Relaxed structures from a DFT study of Zn at the Σ17 (410)[001] symmetric tilt grain boundary in fcc Cu

They can include metastable forms and reference structures, such as a clean host or a free molecule. Learned potentials proposed many of the starting structures, and made any amorphous part.

A bicrystal and its third vector (Cu161Zn), relaxed in r2SCAN:
162
Lattice="5.3635 -7.3714 0 5.3635 7.3714 0 0 0.0001 24.0127" pbc="T T T"
Cu 3.58 -4.214 -0.001
Cu 7.157 -4.214 -0.001
Cu 1.793 -2.365 -0.001
Cu 5.368 -2.366 -0.001
Cu 8.943 -2.365 -0.001
Cu 3.581 -0.561 -0.001
Cu 7.155 -0.561 -0.001
Cu 5.369 3.157 -0.001
Cu 5.368 6.811 -0.001
Cu 5.368 -5.792 1.154
Cu 3.58 1.578 1.154
Cu 7.156 1.578 1.154
Cu 1.793 -0.206 1.534
Cu 5.368 -0.207 1.536
Cu 8.943 -0.206 1.534
Cu 3.58 -2.044 1.856
Cu 7.156 -2.044 1.856
Cu 5.368 5.326 1.855
Cu 5.368 -3.66 2.199
Cu 3.58 3.711 2.2
Cu 7.156 3.711 2.2
Cu 1.792 2.005 2.743
Cu 5.368 2.005 2.743
Cu 8.944 2.006 2.743
Cu 5.368 -7.179 3.212
Cu 3.58 0.192 3.214
Cu 7.156 0.192 3.214
Cu 1.793 -1.552 3.623
Cu 5.368 -1.551 3.624
Cu 8.944 -1.552 3.623
Cu 3.581 -3.252 4.034
Cu 7.156 -3.252 4.034
Cu 5.368 4.119 4.034
Cu 5.368 -4.969 4.449
Cu 3.58 2.402 4.449
Cu 7.156 2.402 4.449
Cu 5.368 0.649 4.909
Cu 1.792 0.65 4.909
Cu 8.944 0.65 4.909
Cu 3.58 -1.1 5.368
Cu 7.156 -1.1 5.368
Cu 5.368 6.272 5.366
Cu 5.368 -2.828 5.795
Cu 3.581 4.544 5.793
Cu 7.156 4.544 5.793
Cu 3.58 -4.548 6.201
Cu 7.157 -4.548 6.201
Cu 5.368 2.822 6.199
Cu 5.368 -6.274 6.627
Cu 3.581 1.096 6.628
Cu 7.156 1.096 6.628
Cu 1.792 -0.652 7.085
Cu 5.368 -0.653 7.085
Cu 8.945 -0.652 7.084
Cu 3.578 -2.406 7.546
Cu 7.158 -2.406 7.545
Cu 5.368 4.964 7.541
Cu 5.368 -4.122 7.96
Cu 3.584 3.248 7.961
Cu 7.152 3.248 7.961
Cu 1.794 1.547 8.373
Cu 5.368 1.546 8.374
Cu 8.942 1.548 8.372
Cu 3.58 -0.197 8.782
Cu 7.157 -0.197 8.782
Cu 5.368 7.176 8.781
Cu 1.786 -2.006 9.248
Cu 5.369 -2.005 9.248
Cu 8.951 -2.005 9.247
Cu 3.571 -3.716 9.787
Cu 7.167 -3.716 9.787
Cu 5.368 3.658 9.802
Cu 5.369 -5.334 10.136
Cu 3.584 2.036 10.143
Cu 7.152 2.037 10.143
Cu 1.792 0.206 10.464
Cu 5.368 0.199 10.463
Cu 8.945 0.207 10.464
Cu 3.565 -1.58 10.843
Cu 7.173 -1.58 10.843
Cu 5.368 5.795 10.848
Cu 5.368 -6.807 12.005
Zn 5.369 -3.154 12.006
Cu 3.582 0.554 12.005
Cu 7.155 0.555 12.005
Cu 1.806 2.357 12.005
Cu 5.368 2.354 12.005
Cu 8.93 2.358 12.005
Cu 3.598 4.21 12.01
Cu 7.137 4.21 12.003
Cu 3.564 -1.58 13.167
Cu 7.172 -1.58 13.167
Cu 5.369 5.795 13.163
Cu 1.792 0.207 13.547
Cu 5.368 0.2 13.547
Cu 8.945 0.207 13.547
Cu 5.368 -5.334 13.874
Cu 3.585 2.037 13.868
Cu 7.152 2.036 13.868
Cu 3.57 -3.716 14.224
Cu 7.166 -3.716 14.223
Cu 5.368 3.658 14.208
Cu 1.786 -2.006 14.764
Cu 5.368 -2.005 14.763
Cu 8.951 -2.006 14.763
Cu 3.58 -0.197 15.229
Cu 7.157 -0.197 15.229
Cu 5.368 7.176 15.229
Cu 1.794 1.548 15.638
Cu 5.368 1.546 15.637
Cu 8.942 1.547 15.639
Cu 3.584 3.248 16.05
Cu 7.152 3.248 16.05
Cu 5.368 -4.122 16.051
Cu 3.579 -2.406 16.465
Cu 7.158 -2.406 16.465
Cu 5.368 4.965 16.469
Cu 1.792 -0.652 16.927
Cu 5.368 -0.653 16.926
Cu 8.945 -0.652 16.926
Cu 5.368 -6.274 17.383
Cu 3.581 1.096 17.383
Cu 7.156 1.096 17.383
Cu 3.58 -4.548 17.81
Cu 7.157 -4.548 17.81
Cu 5.368 2.822 17.812
Cu 5.368 -2.827 18.216
Cu 3.581 4.544 18.217
Cu 7.156 4.544 18.218
Cu 3.58 -1.1 18.643
Cu 7.156 -1.1 18.643
Cu 5.368 6.272 18.645
Cu 5.368 0.649 19.102
Cu 1.793 0.65 19.102
Cu 8.944 0.65 19.102
Cu 5.368 -4.969 19.562
Cu 3.58 2.402 19.562
Cu 7.156 2.402 19.562
Cu 3.581 -3.252 19.976
Cu 7.156 -3.252 19.976
Cu 5.368 4.119 19.977
Cu 1.793 -1.551 20.388
Cu 5.368 -1.551 20.387
Cu 8.944 -1.551 20.388
Cu 5.368 -7.179 20.799
Cu 3.58 0.192 20.797
Cu 7.156 0.192 20.797
Cu 1.792 2.006 21.268
Cu 5.368 2.005 21.268
Cu 8.944 2.006 21.268
Cu 5.368 -3.66 21.811
Cu 3.58 3.711 21.811
Cu 7.156 3.711 21.811
Cu 3.581 -2.044 22.155
Cu 7.156 -2.044 22.155
Cu 5.368 5.326 22.156
Cu 1.793 -0.206 22.477
Cu 5.368 -0.207 22.475
Cu 8.944 -0.206 22.477
Cu 5.368 -5.792 22.857
Cu 3.581 1.578 22.857
Cu 7.156 1.578 22.857

A bicrystal and its third vector (Cu53Zn), relaxed in r2SCAN:
54
Lattice="3.5757 0 0 -1.7878 7.3714 0.0001 -0.0003 0.0003 24.0363" pbc="T T T"
Cu 1.79 3.172 0.002
Cu 0.003 5.02 0
Cu 1.791 6.826 0
Cu 0.003 1.591 1.155
Cu 0.003 7.177 1.537
Cu 1.791 5.339 1.855
Cu 0.003 3.723 2.202
Cu 1.791 2.017 2.743
Cu 0.003 0.203 3.215
Cu 0.003 5.83 3.624
Cu 1.791 4.128 4.034
Cu 0.003 2.41 4.448
Cu 1.791 0.657 4.91
Cu 1.79 6.276 5.366
Cu 0.003 4.546 5.79
Cu 1.791 2.823 6.201
Cu 0.003 1.095 6.629
Cu 0.003 6.718 7.079
Cu 1.79 4.959 7.539
Cu 0.002 3.24 7.958
Cu 1.791 1.538 8.374
Cu 1.79 7.164 8.779
Cu 0.002 5.363 9.238
Cu 1.79 3.649 9.781
Cu 0.002 2.02 10.142
Cu 1.79 0.197 10.465
Cu 1.79 5.79 10.848
Cu 0.002 0.547 12.018
Cu 1.79 2.335 12.018
Zn 0.002 4.208 12.02
Cu 1.79 5.791 13.189
Cu 1.79 0.198 13.571
Cu 0.002 2.021 13.894
Cu 1.79 3.65 14.255
Cu 0.002 5.365 14.798
Cu 1.79 7.165 15.257
Cu 1.79 1.539 15.662
Cu 0.002 3.242 16.077
Cu 1.79 4.96 16.497
Cu 0.002 6.719 16.957
Cu 0.003 1.097 17.407
Cu 1.79 2.824 17.835
Cu 0.002 4.548 18.245
Cu 1.79 6.278 18.67
Cu 1.79 0.658 19.127
Cu 0.003 2.411 19.588
Cu 1.79 4.129 20.002
Cu 0.002 5.832 20.412
Cu 0.003 0.204 20.821
Cu 1.79 2.018 21.293
Cu 0.003 3.724 21.834
Cu 1.79 5.341 22.18
Cu 0.002 7.179 22.499
Cu 0.003 1.594 22.882
